Relaxed structures from a DFT study of N on O's site in GeO2 (P3121)

They can include metastable forms, forms that only their symmetry keeps from distorting, and reference structures, such as a clean host or a free molecule. Many lattices were held, and may come from another functional. Learned potentials proposed many of the starting structures, and made any amorphous part.

A supercell with the defect (42 Ge, 1 N and 83 O atoms, charge +1, net moment 2 μB), relaxed in HSE06:
126
Lattice="-2.4936 4.3191 -11.3491 12.4682 -4.3191 0 -9.9746 -8.6383 0" pbc="T T T"
Ge -3.614 -6.273 -11.341
Ge 1.372 -6.273 -11.346
O 0.783 -4.713 -10.855
O 8.216 -0.436 -10.88
O -9.242 -4.725 -10.843
O -4.229 -4.733 -10.829
O -6.725 -0.403 -10.835
O -1.755 -0.399 -10.841
O 3.227 -0.406 -10.843
O -6.235 -3.002 -9.975
O -1.268 -3.004 -10.002
O 3.726 -3.003 -9.977
O -3.764 1.306 -9.977
O 1.201 1.308 -9.98
O -3.717 -7.316 -9.941
O 1.219 -7.316 -9.945
Ge -10.206 -4.31 -9.454
Ge -5.22 -4.312 -9.46
Ge -0.196 -4.261 -9.496
Ge 4.749 -4.309 -9.465
Ge -2.737 0.004 -9.457
Ge 2.219 -0.006 -9.481
Ge 7.237 -0.038 -9.503
O -6.251 -5.619 -8.954
O -1.207 -5.596 -8.964
O 3.725 -5.613 -8.947
O -3.749 -1.309 -8.937
O 1.209 -1.314 -8.949
O 6.206 -1.295 -8.919
O -1.268 3.038 -8.931
O -1.657 -8.281 -8.163
O -9.201 -3.897 -8.09
O -4.229 -3.919 -8.077
O 0.761 -3.899 -8.092
O 5.737 -3.908 -8.084
O -1.745 0.422 -8.086
O 3.209 0.404 -8.102
Ge -0.905 -6.789 -7.768
Ge -6.17 -6.693 -7.596
Ge 3.89 -6.677 -7.58
Ge -3.616 -2.373 -7.565
Ge 1.374 -2.357 -7.563
Ge 6.35 -2.375 -7.555
Ge -1.129 1.96 -7.568
O -6.941 -2.593 -7.058
O -4.53 -6.956 -7.018
O 0.623 -7.004 -7.038
O -1.979 -2.638 -7.037
O 3.012 -2.595 -7.046
O 7.996 -2.593 -7.047
O 0.512 1.725 -7.046
N -2.081 -6.226 -6.323
O 0.511 -10.33 -6.199
O -6.971 -6.043 -6.193
O 3.054 -6.009 -6.193
O -4.457 -1.732 -6.179
O 0.514 -1.718 -6.189
O 5.504 -1.712 -6.183
Ge -8.617 -6.271 -5.667
Ge 1.436 -6.278 -5.652
Ge 6.361 -6.252 -5.677
Ge 3.863 -1.951 -5.667
Ge -1.129 -1.947 -5.677
Ge 8.85 -1.939 -5.678
Ge -3.846 -6.337 -5.56
O -1.77 -9.031 -5.166
O 0.65 -4.788 -5.229
O 5.752 -4.714 -5.154
O -1.757 -0.413 -5.167
O 3.251 -0.408 -5.152
O 3.25 -9.047 -5.148
O -4.262 -4.74 -5.094
O -8.749 -7.336 -4.296
O 1.257 -7.329 -4.286
O -6.285 -2.998 -4.304
O -1.273 -3.03 -4.314
O 3.716 -3.025 -4.302
O 8.721 -2.987 -4.294
O -3.812 -7.404 -4.219
Ge 2.27 -8.647 -3.763
Ge -0.246 -4.328 -3.795
Ge 4.746 -4.325 -3.783
Ge 9.731 -4.31 -3.788
Ge 2.247 -0.006 -3.783
Ge -2.735 -8.703 -3.748
Ge -5.28 -4.28 -3.727
O 1.235 -9.942 -3.255
O -1.27 -5.659 -3.32
O -6.258 -5.632 -3.253
O 3.718 -5.635 -3.281
O 8.702 -5.609 -3.264
O 6.228 -1.372 -3.251
O 1.224 -1.316 -3.279
O -6.732 -8.238 -2.411
O -1.738 -8.246 -2.403
O 3.26 -8.232 -2.395
O -4.265 -3.88 -2.382
O 0.774 -3.932 -2.447
O 5.723 -3.944 -2.39
O 10.732 -3.912 -2.418
Ge 1.372 -11.017 -1.888
Ge -6.115 -6.706 -1.88
Ge -1.134 -6.692 -1.909
Ge 3.867 -6.683 -1.894
Ge 1.373 -2.384 -1.912
Ge 6.347 -2.416 -1.857
Ge -3.624 -2.342 -1.883
O 3.01 -11.255 -1.359
O -4.47 -6.925 -1.371
O 0.511 -6.903 -1.399
O 5.509 -6.919 -1.378
O -1.982 -2.625 -1.392
O 3.012 -2.609 -1.388
O 7.99 -2.639 -1.34
O -4.482 -10.364 -0.507
O 0.519 -10.365 -0.514
O -6.957 -6.059 -0.501
O -1.982 -6.021 -0.546
O 3.007 -6.024 -0.528
O 8 -6.008 -0.506
O 0.518 -1.748 -0.534
Ge -3.617 -6.261 -0.004
Ge 6.355 -6.261 -0.003
Ge 1.36 -6.247 -0.025
Ge -1.122 -1.979 -0.022
Ge 3.844 -1.949 -0.006
